Relaxed structures: amorphous SiO2/HfO2 with an oxide layer of 75% La and 25% Gd

Each slab has the added oxide between SiO2 below and HfO2 above. Learned potentials melted, quenched and relaxed it. DFT then relaxed only its middle, for up to 12 steps.

A slab (Gd2Hf24La6O108Si24), relaxed in r2SCAN:
164
Lattice="10.5 0 0 0 10.5 0 0 0 30" pbc="T T F"
O 0.8 4.905 5.513
O 2.121 7.28 5.496
O 3.674 9.359 5.802
O 4.831 1.484 5.906
O 0.813 2.128 5.858
O 10.127 7.461 5.867
O 3.021 3.514 5.973
Si 0.868 6.426 6.08
O 6.137 9.443 6.137
Si 1.425 3.586 6.261
O 0.05 10.174 6.271
Si 4.831 10.38 6.38
Si 3.241 7.932 6.468
O 5.405 4.219 6.646
Si 4.372 2.923 6.662
O 4.287 6.705 6.653
Si 9.913 8.779 6.821
O 6.742 6.724 6.889
Si 0.687 0.964 7.008
Si 6.857 8.357 7.133
O 8.355 8.876 7.051
Si 5.452 5.758 7.26
O 1.055 6.288 7.699
O 2.126 0.716 7.75
O 1.073 3.748 7.836
O 2.691 8.242 7.986
O 4.603 10.493 7.972
O 10.264 1.556 8.231
O 4.023 2.496 8.205
O 0.096 8.623 8.283
Si 3.498 0.993 8.603
Si 1.317 7.613 8.589
O 6.269 8.581 8.619
O 5.309 5.519 8.866
Si 0.381 2.865 8.991
O 6.934 0.583 9.525
O 10.044 4.095 9.716
Si 6.808 9.457 9.903
O 7.538 4.97 10.029
O 5.912 2.991 10.115
Si 5.93 4.639 10.071
O 3.356 1.042 10.203
O 1.309 7.342 10.156
O 1.052 2.142 10.291
O 8.237 8.961 10.418
Si 6.918 1.793 10.601
O 2.901 3.807 10.743
Si 8.732 4.117 10.678
O 8.356 2.548 10.81
Si 2.549 2.275 10.971
O 5.643 9.416 11.09
O 5.253 5.177 11.425
La 10.268 9.072 11.393
La 1.347 5.327 11.548
O 6.648 1.096 12.044
O 9.243 4.897 12.026
O 2.521 1.864 12.546
Si 5.792 10.266 12.469
O 0.395 7.134 12.65
Si 5.415 4.552 12.916
O 4.822 3.057 13.013
O 7.003 4.449 13.194
O 8.946 9.403 13.236
O 4.548 0.422 13.297
Si 8.338 5.363 13.395
O 7.888 6.94 13.388
Si 3.817 1.889 13.545
O 1.133 9.458 13.516
O 6.392 9.289 13.626
O 2.176 4.689 13.697
O 4.71 5.583 13.921
Si 1.151 7.887 13.874
Si 7.815 8.499 13.942
O 2.711 7.282 14.033
Si 3.171 5.73 14.436
O 9.118 4.926 14.695
O 3.635 2.031 15.13
O 0.487 7.568 15.307
La 9.996 10.419 15.362
O 8.013 8.558 15.541
O 0.277 2.089 15.666
O 7.843 1.251 15.859
La 5.722 0.485 16.042
O 3.1 5.526 16.027
Gd 1.933 3.413 16.136
Gd 8.94 3.191 16.353
La 9.118 6.633 16.555
La 2.494 7.893 16.742
O 0.303 4.675 16.97
O 7.635 4.895 17.024
O 4.097 9.613 16.964
O 0.703 9.533 17.055
O 5.89 0.686 18.487
O 2.345 3.399 18.545
O 9.274 0.565 18.721
O 9.197 3.324 18.69
O 2.294 5.967 18.691
O 9.071 8.521 18.678
O 2.3 0.626 18.756
O 5.67 3.453 18.767
O 5.623 5.947 18.754
O 9.285 5.887 18.812
O 2.369 8.632 18.889
O 5.879 8.711 18.857
Hf 0.505 4.743 19.003
Hf 7.381 4.763 18.997
Hf 0.56 9.996 19.006
Hf 4.084 9.969 19.017
Hf 4.009 4.775 19.151
Hf 7.56 9.921 19.176
Hf 9.272 2.041 20.241
Hf 2.283 2.064 20.203
Hf 5.814 2.086 20.227
Hf 5.736 7.326 20.296
Hf 9.253 7.31 20.301
O 4.109 0.998 20.4
Hf 2.251 7.277 20.355
O 7.503 0.93 20.507
O 0.535 0.995 20.47
O 0.531 6.198 20.502
O 7.472 6.236 20.456
O 0.554 3.473 20.628
O 3.976 6.177 20.61
O 3.947 3.499 20.713
O 7.504 3.459 20.686
O 0.468 8.724 20.669
O 4.058 8.733 20.729
O 7.571 8.741 20.791
O 2.267 2.328 22.372
O 5.765 2.33 22.374
O 9.266 2.324 22.376
O 2.267 7.576 22.388
O 5.765 7.577 22.388
O 9.266 7.574 22.386
O 2.266 4.854 22.573
O 5.772 4.854 22.578
O 9.269 4.852 22.573
O 2.267 10.102 22.575
O 5.77 10.102 22.577
O 9.267 10.097 22.58
Hf 0.517 3.74 22.858
Hf 4.018 3.742 22.858
Hf 7.519 3.74 22.861
Hf 0.518 8.988 22.871
Hf 4.017 8.989 22.871
Hf 7.516 8.988 22.873
Hf 2.268 1.079 23.957
Hf 5.768 1.078 23.958
Hf 9.268 1.073 23.96
Hf 2.268 6.321 23.967
Hf 5.769 6.323 23.969
Hf 9.269 6.32 23.967
O 0.52 2.369 24.328
O 4.014 2.37 24.329
O 7.513 2.367 24.331
O 0.518 7.615 24.343
O 4.016 7.615 24.343
O 7.513 7.614 24.345
O 0.517 5.174 24.389
O 4.017 5.175 24.387
O 7.523 5.174 24.391
O 0.518 10.43 24.39
O 4.018 10.431 24.388
O 7.518 10.429 24.393

A slab (Gd2Hf24La6O108Si24), relaxed in r2SCAN:
164
Lattice="10.5 0 0 0 10.5 0 0 0 29" pbc="T T F"
O 8.537 1.519 5.003
O 7.627 9.33 5.039
O 7.318 6.586 5.105
O 9.685 7.836 5.235
O 0.241 3.421 5.346
O 8.149 4.062 5.278
O 1.026 5.926 5.509
O 5.529 4.662 5.65
Si 7.677 0.293 5.734
Si 9.214 2.897 5.662
Si 8.112 7.9 5.669
Si 7.079 5.138 5.839
O 2.837 4.144 5.897
Si 1.261 4.443 6.147
Si 0.442 7.311 6.088
O 6.146 0.677 6.167
O 1.574 8.473 6.354
Si 4.309 4.074 6.575
O 4.557 2.524 6.888
O 8.451 0.153 7.151
O 9.367 2.627 7.26
O 7.882 7.853 7.29
O 7.405 5.312 7.431
Si 5.653 1.527 7.486
O 10.353 6.924 7.538
O 3.285 7.091 7.651
Si 2.449 8.462 7.737
O 0.984 4.418 7.766
Si 8.473 1.536 8.02
O 4.376 4.827 8.01
O 7.002 2.208 8.09
O 3.362 9.729 8.085
Si 7.291 6.694 8.279
O 5.745 7.101 8.428
Si 4.351 6.326 8.586
O 5.239 0.634 8.746
Si 0.094 7.54 9.043
O 1.482 8.346 9.022
Si 3.784 0.224 9.318
Si 0.712 4.641 9.322
O 3.037 1.726 9.355
O 8.94 0.918 9.45
O 9.575 8.684 9.611
O 7.927 6.335 9.728
O 0.302 6.134 9.834
O 10.132 3.599 9.935
O 2.11 4.199 9.991
O 3.946 6.197 10.154
Si 9.494 10.162 10.323
Si 2.889 2.882 10.449
O 0.475 0.181 10.804
O 3.684 10.083 10.752
O 4.189 3.615 11.142
Si 7.632 5.71 11.216
Si 4.499 5.226 11.33
O 6.064 5.461 11.406
Si 9.792 3.71 11.53
O 8.256 4.241 11.569
O 2.058 2.233 11.729
O 8.608 9.952 11.656
Si 0.784 1.187 12.028
O 9.968 2.2 12.225
O 8.152 6.787 12.268
O 6.158 0.297 12.386
O 0.235 4.663 12.367
O 3.81 5.62 12.756
Si 7.554 10.237 12.852
La 4.036 10.212 13.001
O 1.25 0.436 13.352
Gd 1.986 4.083 13.52
O 7.284 8.795 13.695
Si 8.178 7.404 13.763
O 3.798 8.111 14.027
O 8.28 0.532 14.104
Si 3.667 6.534 14.178
O 9.709 7.729 14.163
O 2.181 6.015 14.572
O 7.45 6.441 14.842
La 8.572 2.793 14.895
O 5.09 0.205 15.041
O 2.952 2.805 15.044
O 6.389 3.591 15.134
O 0.442 3.852 15.155
La 0.167 9.884 15.196
O 4.676 5.951 15.3
La 0.186 6.316 15.757
Gd 6.984 9.979 15.896
Hf 6.399 5.241 16.082
O 1.357 8.285 16.113
O 10.153 1.515 16.192
La 4.634 1.885 16.416
Hf 1.468 2.491 16.377
O 8.811 8.836 16.537
O 2.347 0.673 16.588
O 7.645 1.43 16.729
O 8.402 4.803 16.718
La 3.343 8.584 17.041
O 5.432 10.029 17.687
O 2.696 3.367 17.811
O 5.479 3.85 17.772
O 2.361 6.395 17.808
O 5.202 6.493 17.855
Hf 9.22 1.424 18.081
O 0.108 3.216 18.063
O 0.037 10.255 18.13
O 10.089 6.681 18.215
Hf 3.714 5.026 18.349
Hf 9.209 8.675 18.445
Hf 9.12 4.729 18.581
O 8.169 2.921 19.013
O 8.13 10.465 18.994
O 7.417 8.134 19.076
O 2.273 8.61 19.224
O 7.481 5.268 19.531
Hf 1.235 6.761 19.535
Hf 6.223 10.106 19.483
Hf 6.338 3.378 19.575
Hf 6.124 6.791 19.611
O 2.449 1.431 19.698
Hf 1.41 3.127 19.681
Hf 1.307 10.334 19.696
O 5.557 1.524 19.895
O 2.405 4.982 19.887
O 10.4 1.525 20.078
O 4.995 4.966 20.079
O 10.422 4.96 20.125
O 5.092 8.502 20.125
O 10.409 8.466 20.137
O 1.071 3.239 21.742
O 6.319 3.243 21.721
O 1.07 6.743 21.745
O 6.317 6.747 21.724
O 1.071 10.245 21.743
O 6.316 10.254 21.72
O 3.79 3.246 21.925
O 9.044 3.24 21.929
O 3.787 6.747 21.921
O 9.044 6.744 21.932
O 3.787 10.247 21.923
O 9.043 10.243 21.927
Hf 4.907 1.497 22.204
Hf 10.162 1.492 22.224
Hf 4.905 4.997 22.205
Hf 10.159 4.992 22.226
Hf 4.904 8.498 22.202
Hf 10.16 8.495 22.226
Hf 2.326 3.243 23.324
Hf 7.567 3.241 23.31
Hf 2.326 6.744 23.324
Hf 7.567 6.745 23.311
Hf 2.326 10.244 23.325
Hf 7.567 10.245 23.308
O 1.031 1.496 23.701
O 3.475 1.493 23.741
O 6.274 1.501 23.68
O 8.717 1.491 23.743
O 1.029 4.994 23.701
O 3.473 4.996 23.739
O 6.274 4.998 23.678
O 8.713 4.991 23.742
O 1.03 8.496 23.701
O 3.474 8.494 23.74
O 6.274 8.504 23.674
O 8.714 8.495 23.744

A slab (Gd2Hf24La6O108Si24), relaxed in r2SCAN:
164
Lattice="10.5 0 0 0 10.5 0 0 0 29" pbc="T T F"
O 0.289 7.352 5.025
O 8.168 8.371 5.024
O 7.539 0.433 5.184
O 8.546 5.795 5.233
O 2.95 8.216 5.23
O 5.524 9.154 5.155
O 7.878 3.098 5.559
Si 9.219 7.242 5.558
Si 7.068 9.426 5.625
O 3.415 0.221 5.886
O 10.325 4.081 5.93
Si 4.06 9.236 5.885
O 9.895 1.526 5.952
Si 1.636 7.568 5.951
Si 8.265 1.59 6.061
O 1.94 2.366 6.079
Si 8.732 4.411 6.052
Si 0.412 2.685 6.495
O 2.099 6.208 6.724
Si 2.875 1.327 6.929
O 1.203 8.597 7.141
O 9.375 7.399 7.175
O 7.112 9.356 7.257
O 4.313 8.902 7.436
O 7.849 1.303 7.639
O 4.19 2.051 7.575
O 8.316 4.594 7.596
Si 10.303 8.498 7.939
O 9.588 9.929 7.889
O 1.874 0.763 8.119
O 0.317 2.795 8.124
O 5.764 4.244 8.124
O 3.12 4.274 8.149
Si 2.657 5.803 8.199
Si 8.041 10.284 8.225
Si 4.426 3.384 8.478
O 3.954 6.67 8.655
Si 7.261 4.177 8.776
Si 4.177 8.285 8.904
Si 1.013 1.728 9.176
O 1.397 5.912 9.219
O 0.002 8.136 9.497
O 7.24 2.748 9.63
O 5.541 8.446 9.799
O 2.975 8.875 9.822
O 7.822 9.913 9.775
O 4.672 2.935 10.005
O 7.463 5.258 9.961
O 10.497 0.932 10.09
O 2.064 2.579 10.122
O 5.665 0.556 10.321
Si 0.551 6.805 10.266
Si 6.004 2.137 10.488
Si 6.402 9.62 10.573
O 9.764 6.159 10.932
Si 8.375 5.415 11.331
O 1.569 7.307 11.407
Si 2.473 8.675 11.387
Si 2.517 3.187 11.55
O 3.285 4.597 11.724
O 8.931 3.961 11.819
La 4.918 6.255 11.938
Gd 9.893 10.363 11.86
O 6.81 9.208 12.035
O 6.127 2.434 12.068
O 1.592 9.849 12.059
O 7.38 6.221 12.296
O 3.751 8.378 12.332
O 3.445 2.104 12.442
O 1.123 3.337 12.434
Si 9.994 3.233 12.826
O 9.662 1.671 12.947
Si 4.95 2.119 13.157
O 9.336 8.944 13.722
O 5.146 0.746 13.974
O 5.255 6.551 14.088
La 7.066 8.167 14.109
O 10.015 4.117 14.188
La 3.043 9.943 14.241
O 4.987 3.293 14.267
La 2.375 3.644 14.804
O 7.918 6.343 15.164
Si 10.034 8.628 15.161
O 2.77 1.543 15.27
O 0.019 7.099 15.37
O 0.871 9.548 15.391
La 6.098 4.981 15.591
Hf 9.593 5.344 15.707
O 4.488 9.719 16.1
Gd 4.791 1.535 16.208
O 8.846 8.95 16.328
O 0.935 4.492 16.358
O 8.174 4.073 16.499
O 4.073 3.814 16.61
La 1.167 9.817 17.69
O 6.305 0.331 17.925
O 6.278 8.23 17.899
O 3.275 0.61 17.953
O 9.682 5.718 17.986
O 2.903 8.361 17.996
O 9.541 0.303 18.091
O 6.167 2.964 18.05
O 6.195 5.465 18.117
Hf 4.598 9.401 18.134
Hf 7.913 9.537 18.076
O 2.812 5.649 18.228
Hf 1.038 4.496 18.304
Hf 7.973 4.161 18.467
Hf 4.397 4.214 18.559
O 10.021 3.184 18.693
O 2.409 3.154 18.776
O 0.83 8.056 19.426
O 8.225 8.059 19.422
Hf 6.268 6.908 19.544
Hf 6.25 1.58 19.609
Hf 2.762 7.071 19.576
Hf 2.96 1.511 19.704
Hf 9.605 1.494 19.664
Hf 9.79 6.842 19.68
O 4.588 8.026 19.779
O 7.917 2.707 19.876
O 1.051 0.667 19.978
O 4.577 2.749 19.962
O 4.6 0.19 20.08
O 7.921 0.195 20.059
O 0.956 5.54 20.114
O 8.003 5.539 20.082
O 4.566 5.563 20.131
O 2.764 6.7 21.748
O 6.271 6.698 21.75
O 9.773 6.697 21.75
O 6.268 1.449 21.752
O 9.771 1.447 21.752
O 2.771 1.452 21.753
O 2.769 4.174 21.943
O 6.271 4.172 21.943
O 9.771 4.169 21.939
O 2.771 9.426 21.944
O 6.27 9.422 21.942
O 9.771 9.422 21.941
Hf 1.021 0.042 22.235
Hf 4.521 0.043 22.236
Hf 8.021 0.04 22.234
Hf 1.019 5.292 22.232
Hf 4.52 5.29 22.231
Hf 8.022 5.289 22.232
Hf 2.77 2.706 23.336
Hf 6.27 2.704 23.335
Hf 9.77 2.705 23.334
Hf 2.769 7.954 23.332
Hf 6.27 7.955 23.331
Hf 9.771 7.954 23.332
O 1.02 1.414 23.707
O 4.521 1.415 23.708
O 8.02 1.413 23.703
O 1.02 6.663 23.705
O 4.516 6.665 23.699
O 8.022 6.663 23.702
O 1.018 3.856 23.761
O 4.519 3.856 23.761
O 8.022 3.855 23.762
O 1.019 9.105 23.762
O 4.521 9.105 23.761
O 8.019 9.104 23.761

A slab (Gd2Hf24La6O108Si24), relaxed in r2SCAN:
164
Lattice="10.5 0 0 0 10.5 0 0 0 30" pbc="T T F"
O 8.62 4.161 5.445
O 5.714 4.137 5.637
O 0.747 5.16 5.603
O 2.702 7.331 5.73
O 5.277 7.773 5.917
O 3.892 2.138 6.065
Si 7.195 4.681 6.115
O 7.341 6.293 6.054
O 3.81 9.864 6.242
Si 10.064 4.243 6.265
Si 2.022 5.938 6.32
O 3.202 4.806 6.353
Si 4.367 3.67 6.488
Si 3.845 8.242 6.485
O 0.061 2.708 6.614
O 7.486 8.92 6.703
Si 6.628 7.547 6.771
O 9.301 0.423 6.883
Si 3.911 0.792 7.023
Si 8.727 9.537 7.534
O 9.757 8.275 7.616
Si 9.943 1.676 7.738
O 7.202 4.192 7.653
O 9.688 4.899 7.716
O 1.394 6.51 7.702
O 2.667 0.768 8.034
O 5.21 1.019 8.019
O 4.679 3.568 8.077
O 3.847 7.892 8.089
O 6.277 7.185 8.338
Si 0.535 7.675 8.423
Si 8.517 4.153 8.573
O 8.979 2.593 8.69
O 1.433 8.998 8.667
O 0.371 0.977 8.869
Si 5.148 2.332 9.006
O 8.257 10.079 8.985
Si 1.675 0.043 9.071
Si 4.896 7.31 9.195
O 6.635 1.964 9.639
O 4.529 5.756 9.704
O 10.434 7.085 9.779
O 8.438 4.822 10.014
Si 7.462 0.572 10.082
O 4.327 2.914 10.3
O 2.167 4.478 10.387
Si 3.768 4.499 10.492
O 2.202 0.184 10.594
O 4.744 8.109 10.581
O 6.284 10.085 10.597
Si 10.264 7.343 11.341
O 8.288 0.982 11.389
Si 8.862 4.639 11.567
Si 5.404 9.216 11.586
O 1.281 7.632 11.892
O 9.23 8.419 11.861
O 9.805 3.399 12.026
O 9.855 5.885 12.001
Si 2.766 0.341 12.088
O 4 4.72 12.111
O 4.263 10.24 12.181
O 7.48 4.516 12.371
La 1.524 4.188 12.51
O 6.157 8.365 12.74
O 2.455 1.754 12.844
La 5.68 5.925 13.059
La 8.144 2.158 13.237
O 1.89 9.921 13.165
Si 1.674 8.292 13.31
O 3.089 7.594 13.731
La 8.324 8.384 13.903
O 0.495 8.131 14.398
O 10.027 0.965 14.569
O 1.628 5.665 14.622
O 7.649 0.133 14.652
Hf 1.592 1.265 14.742
O 7.545 6.285 14.691
O 0.926 3.155 14.955
O 6.805 3.697 14.991
O 4.308 5.649 14.957
Si 2.98 6.562 15.043
Si 8.959 0.279 15.604
Si 7.559 4.982 15.698
O 3.108 1.817 15.905
O 9.381 9.265 16.091
O 1.479 10.288 16.118
Hf 0.744 4.731 16.166
O 9.092 4.691 16.248
La 4.616 3.498 16.279
O 2.627 7.556 16.274
Hf 0.757 8.38 16.448
O 2.632 4.858 16.907
O 6.492 5.352 16.917
O 8.777 1.109 16.972
O 0.211 6.555 17.147
La 2.699 0.572 18.049
O 4.744 1.778 18.284
O 0.634 9.249 18.416
Hf 9.553 0.181 18.56
O 4.407 4.199 18.632
O 0.907 4.338 18.642
O 8.005 9.305 18.629
O 7.695 3.981 18.74
Gd 9.406 5.474 18.737
O 4.355 9.502 18.653
Hf 2.784 5.44 18.848
Gd 6.232 0.232 18.931
Hf 6.136 5.339 18.87
O 0.473 1.545 18.967
O 4.598 6.613 19.276
O 7.473 6.636 19.413
O 8.298 1.232 19.63
O 2.262 7.178 19.679
O 2.699 1.872 20.16
Hf 4.423 2.807 20.173
Hf 0.988 3.012 20.195
O 9.834 7.103 20.195
Hf 4.165 8.338 20.179
Hf 8.073 8.268 20.291
Hf 0.837 8.416 20.276
Hf 7.722 2.905 20.368
O 6.011 1.697 20.595
O 2.628 4.379 20.639
O 9.604 3.933 20.683
O 6.056 4.295 20.732
O 6.113 9.157 20.679
O 9.665 9.638 20.722
O 2.562 9.488 20.779
O 0.853 3.064 22.379
O 4.352 3.069 22.377
O 7.86 3.064 22.379
O 0.857 8.313 22.387
O 4.356 8.318 22.384
O 7.864 8.313 22.388
O 0.852 0.341 22.582
O 4.354 0.343 22.576
O 7.857 0.34 22.581
O 0.855 5.592 22.58
O 4.356 5.596 22.572
O 7.857 5.593 22.576
Hf 2.606 4.481 22.86
Hf 6.105 4.482 22.86
Hf 9.606 4.479 22.865
Hf 2.603 9.73 22.869
Hf 6.104 9.73 22.869
Hf 9.606 9.727 22.873
Hf 0.853 1.819 23.967
Hf 4.353 1.819 23.961
Hf 7.854 1.816 23.965
Hf 0.856 7.064 23.971
Hf 4.357 7.066 23.966
Hf 7.859 7.063 23.97
O 2.603 3.114 24.335
O 6.102 3.113 24.331
O 9.604 3.112 24.34
O 2.604 8.362 24.343
O 6.107 8.361 24.34
O 9.609 8.36 24.349
O 2.604 0.673 24.391
O 6.102 0.673 24.389
O 9.602 0.671 24.395
O 2.609 5.919 24.388
O 6.106 5.919 24.387
O 9.605 5.918 24.392

A slab (Gd2Hf24La6O108Si24), relaxed in r2SCAN:
164
Lattice="10.5 0 0 0 10.5 0 0 0 29" pbc="T T F"
O 6.755 5.609 5.039
O 3.919 6.022 5.029
O 9.316 6.219 5.046
O 10.026 8.776 5.045
O 8.464 3.611 5.213
O 1.366 6.71 5.211
O 8.96 0.891 5.428
Si 8.218 5.173 5.612
Si 10.4 7.28 5.613
O 2.693 2.35 5.726
Si 5.292 5.45 5.712
O 5.055 3.831 5.78
O 0.951 0.298 5.893
Si 9.948 10.167 5.895
Si 8.991 2.382 6.132
Si 2.692 6.386 6.063
O 4.995 1.237 6.42
Si 4.161 2.634 6.397
O 0.071 2.704 6.404
Si 1.38 1.749 6.491
O 3.12 7.67 6.957
O 5.299 9.043 7.031
O 5.401 6.365 7.079
O 2.547 5.173 7.156
O 8.339 5.241 7.231
O 10.437 7.407 7.244
O 9.418 9.768 7.394
Si 5.199 0.071 7.546
O 8.08 2.36 7.486
Si 4.609 7.704 7.614
O 3.86 3.095 7.92
O 1.715 1.569 8.055
Si 9.597 8.398 8.243
O 6.625 0.3 8.254
O 3.906 0.121 8.524
Si 3.162 4.442 8.484
O 8.208 7.57 8.513
Si 7.635 1.465 8.744
Si 8.342 5.941 8.672
Si 2.602 0.773 9.188
O 4.912 7.62 9.207
O 8.989 0.856 9.411
O 4.246 5.215 9.37
O 6.899 5.612 9.423
O 1.999 4.134 9.603
O 10.334 8.517 9.643
O 9.573 5.707 9.664
O 6.938 2.436 9.866
Si 5.452 6.202 9.874
O 1.856 10.018 9.861
O 2.913 1.827 10.376
O 0.371 2.273 10.676
Si 9.752 1.142 10.806
Si 1.84 2.986 10.792
Si 0.793 9.196 10.754
O 8.718 4.004 11.178
Si 7.55 2.943 11.287
Si 9.361 5.484 11.292
O 5.286 6.262 11.464
O 10.305 10.297 11.498
O 8.488 1.617 11.742
O 1.323 8.16 11.838
O 0.26 5.575 12.057
La 2.745 5.958 12.13
O 2.094 3.614 12.236
O 8.366 6.396 12.194
O 6.593 3.312 12.502
Gd 6.371 5.471 13.242
O 3.732 10.366 13.275
La 10.302 7.357 13.682
O 4.29 5.298 13.825
La 7.825 1.132 13.942
O 1.202 0.577 14.178
O 1.711 6.219 14.153
Si 2.779 0.781 14.291
O 3.223 2.326 14.503
Gd 1.306 3.594 14.531
Si 4.548 9.712 14.569
O 4.677 8.15 14.749
O 9.704 2.418 14.777
O 5.978 10.452 14.82
O 8.162 7.463 14.879
O 8.909 10.118 15.243
O 7.033 2.571 15.516
O 3.508 0.024 15.633
O 9.152 5.089 15.608
La 3.702 6.255 15.744
O 6.511 5.582 15.777
Si 8.022 6.226 15.876
Hf 0.115 0.409 15.952
O 0.96 9.103 16.243
O 1.242 2.139 16.348
La 4.918 2.111 16.301
Hf 8.731 3.144 16.399
O 1.813 4.852 16.39
La 7.136 9.18 16.702
O 9.112 1.335 17.318
O 7.944 6.843 17.423
O 4.806 4.215 17.621
O 5.613 0.311 17.675
O 5.261 7.277 17.755
O 10.205 3.817 17.935
O 7.569 3.925 17.902
O 10.448 7.214 17.886
Hf 1.031 5.488 18.086
Hf 6.378 5.545 18.114
O 0.668 0.297 18.156
Hf 1.272 8.816 18.178
Hf 1.307 2.308 18.282
O 2.486 6.946 18.352
O 3.278 1.843 18.476
O 8.294 9.239 18.8
O 3.102 9.36 18.915
O 2.159 4.084 19.087
Hf 4.533 0.325 19.301
Hf 9.252 0.537 19.307
Hf 4.067 3.687 19.418
Hf 9.092 7.362 19.373
Hf 4.159 7.581 19.368
Hf 8.865 3.872 19.541
O 8.101 2.044 19.726
O 7.783 5.724 19.675
O 5.034 5.585 19.814
O 0.126 2.114 19.924
O 10.392 5.6 19.891
O 0.085 8.923 19.887
O 5.402 9.077 19.947
O 5.257 2.144 19.957
O 4.082 0.349 21.539
O 9.332 0.354 21.537
O 4.086 3.85 21.54
O 9.335 3.855 21.538
O 9.339 7.347 21.54
O 4.088 7.355 21.542
O 1.357 0.349 21.733
O 6.606 0.35 21.736
O 1.36 3.85 21.735
O 6.61 3.851 21.734
O 1.365 7.349 21.733
O 6.613 7.348 21.735
Hf 0.243 2.1 22.02
Hf 5.492 2.1 22.023
Hf 0.245 5.6 22.024
Hf 5.496 5.599 22.024
Hf 0.245 9.098 22.02
Hf 5.493 9.098 22.024
Hf 2.828 0.348 23.122
Hf 8.077 0.35 23.121
Hf 2.828 3.847 23.123
Hf 8.08 3.85 23.123
Hf 2.831 7.348 23.125
Hf 8.082 7.348 23.124
O 1.679 2.097 23.549
O 4.119 2.099 23.492
O 9.37 2.102 23.489
O 4.123 5.597 23.493
O 9.373 5.599 23.495
O 1.681 9.097 23.549
O 4.123 9.1 23.497
O 9.372 9.101 23.488
O 6.929 2.101 23.55
O 1.681 5.599 23.553
O 6.933 5.599 23.552
O 6.931 9.098 23.55

A slab (Gd2Hf24La6O108Si24), relaxed in r2SCAN:
164
Lattice="10.5 0 0 0 10.5 0 0 0 29" pbc="T T F"
O 9.346 1.275 5.238
O 10.116 6.56 5.224
O 10.09 9.16 5.154
O 9.196 4.045 5.37
O 2.081 8.043 5.464
Si 0.441 7.893 5.736
O 7.469 5.895 5.904
Si 9.2 10.285 5.93
Si 9.087 5.543 6.015
O 7.614 9.796 6.026
O 4.703 9.292 6.054
O 5.853 1.203 6.22
Si 9.341 2.633 6.159
O 4.55 5.86 6.211
Si 3.198 8.731 6.536
Si 6.062 10.117 6.566
O 5.995 3.833 6.681
Si 6.083 5.442 6.677
O 8.076 2.392 7.139
O 0.166 2.857 7.061
O 2.293 9.936 7.13
Si 6.465 2.39 7.163
O 10.027 10.475 7.335
Si 3.392 6.002 7.412
O 0.282 7.858 7.377
O 1.754 5.787 7.479
O 9.614 5.577 7.592
O 3.493 7.612 7.689
Si 1.002 10.329 8.03
O 6.267 6.156 8.12
Si 0.398 6.431 8.188
O 6.15 9.936 8.182
O 3.85 4.76 8.382
O 1.461 1.271 8.611
Si 0.568 2.601 8.603
O 6.029 2.026 8.681
Si 5.91 0.54 9.286
O 1.558 3.748 9.275
O 0.952 9.4 9.339
O 9.753 2.39 9.595
Si 6.742 6.481 9.637
Si 3.057 4.203 9.74
O 0.362 6.446 9.786
O 8.305 6.209 9.894
O 4.493 0.394 10.089
O 6.549 8.012 10.244
O 7.148 0.369 10.276
O 3.751 2.926 10.5
O 5.839 5.569 10.625
Si 9.562 6.839 10.705
O 3.256 5.452 10.817
O 9.531 8.456 10.801
Si 0.357 9.44 10.845
O 10.342 0.417 11.205
Si 4.12 1.513 11.217
Si 9.655 1.867 11.171
Si 4.61 5.881 11.644
Si 6.896 0.753 11.819
Si 6.288 8.23 11.837
O 1.466 8.98 11.875
O 5.628 1.804 11.982
O 4.734 7.573 11.97
O 8.262 1.545 12.126
O 10.347 2.955 12.079
O 9.556 6.306 12.232
O 6.329 9.778 12.38
O 3.247 1.111 12.486
O 7.215 7.345 12.825
O 4.862 5.168 13.044
Gd 3.111 8.883 13.147
O 2.3 4.176 13.184
Si 8.745 7.06 13.441
Gd 4.196 3.122 13.703
O 2.22 7.024 13.871
O 9.395 8.395 14.007
La 0.508 2.688 14.142
Si 1.978 5.456 14.107
O 0.448 5.152 14.578
O 8.443 6.021 14.673
O 5.774 3.598 15.116
O 4.738 7.742 15.051
O 3.252 9.72 15.243
O 0.657 0.549 15.27
La 6.074 5.889 15.314
O 6.529 0.286 15.355
O 2.803 2.519 15.495
O 2.891 5.189 15.472
La 9.622 9.343 16.007
Hf 5.357 9.391 16.037
O 9.775 3.344 16.209
Hf 9.775 5.456 16.169
Hf 2.343 0.662 16.334
O 7.076 8.138 16.448
La 2.715 7.423 16.566
La 6.552 2.155 16.654
O 0.147 7.231 16.721
Hf 2.82 3.92 17.061
O 4.376 0.371 17.243
O 8.014 5.109 17.256
O 4.216 5.604 17.456
O 0.97 4.77 17.584
O 1.486 9.844 17.631
O 4.542 3.072 17.653
O 1.563 2.13 17.787
O 5.04 8.593 17.979
O 8.23 10.037 17.959
Hf 10.251 3.086 18.191
O 8.265 2.47 18.325
Hf 7.154 8.224 18.436
O 2.69 7.067 18.967
O 8.718 7.067 18.97
O 6.105 1.333 19.223
Hf 7.867 5.217 19.226
Hf 4.628 10.217 19.213
O 6.258 6.573 19.254
Hf 1.348 0.316 19.418
Hf 4.294 6.049 19.373
Hf 8.194 0.783 19.451
O 10.165 1.479 19.503
La 0.487 7.053 19.499
O 3.267 1.354 19.582
Hf 4.683 2.738 19.555
O 9.742 4.435 19.729
O 3.3 4.294 19.804
O 6.295 4.076 19.934
O 10.28 9.4 19.941
O 6.52 9.491 19.939
O 2.912 9.458 19.977
O 1.2 0.307 21.541
O 4.711 0.302 21.546
O 8.211 0.307 21.543
O 1.195 5.555 21.538
O 4.71 5.552 21.54
O 8.199 5.558 21.541
O 1.2 3.031 21.732
O 4.703 3.026 21.73
O 8.2 3.031 21.734
O 1.205 8.282 21.728
O 4.708 8.279 21.733
O 8.206 8.28 21.738
Hf 2.952 4.145 22.019
Hf 6.452 4.149 22.024
Hf 9.949 4.15 22.022
Hf 2.956 9.398 22.025
Hf 6.459 9.398 22.027
Hf 9.956 9.402 22.025
Hf 1.201 1.565 23.123
Hf 4.704 1.564 23.125
Hf 8.203 1.564 23.124
Hf 1.202 6.815 23.118
Hf 4.705 6.812 23.122
Hf 8.205 6.812 23.126
O 2.953 0.273 23.492
O 6.46 0.274 23.496
O 9.956 0.274 23.499
O 2.952 2.714 23.549
O 2.953 5.522 23.484
O 6.454 5.522 23.497
O 9.95 5.524 23.494
O 2.953 7.962 23.55
O 6.449 2.715 23.553
O 9.951 2.716 23.551
O 6.453 7.964 23.555
O 9.959 7.965 23.551
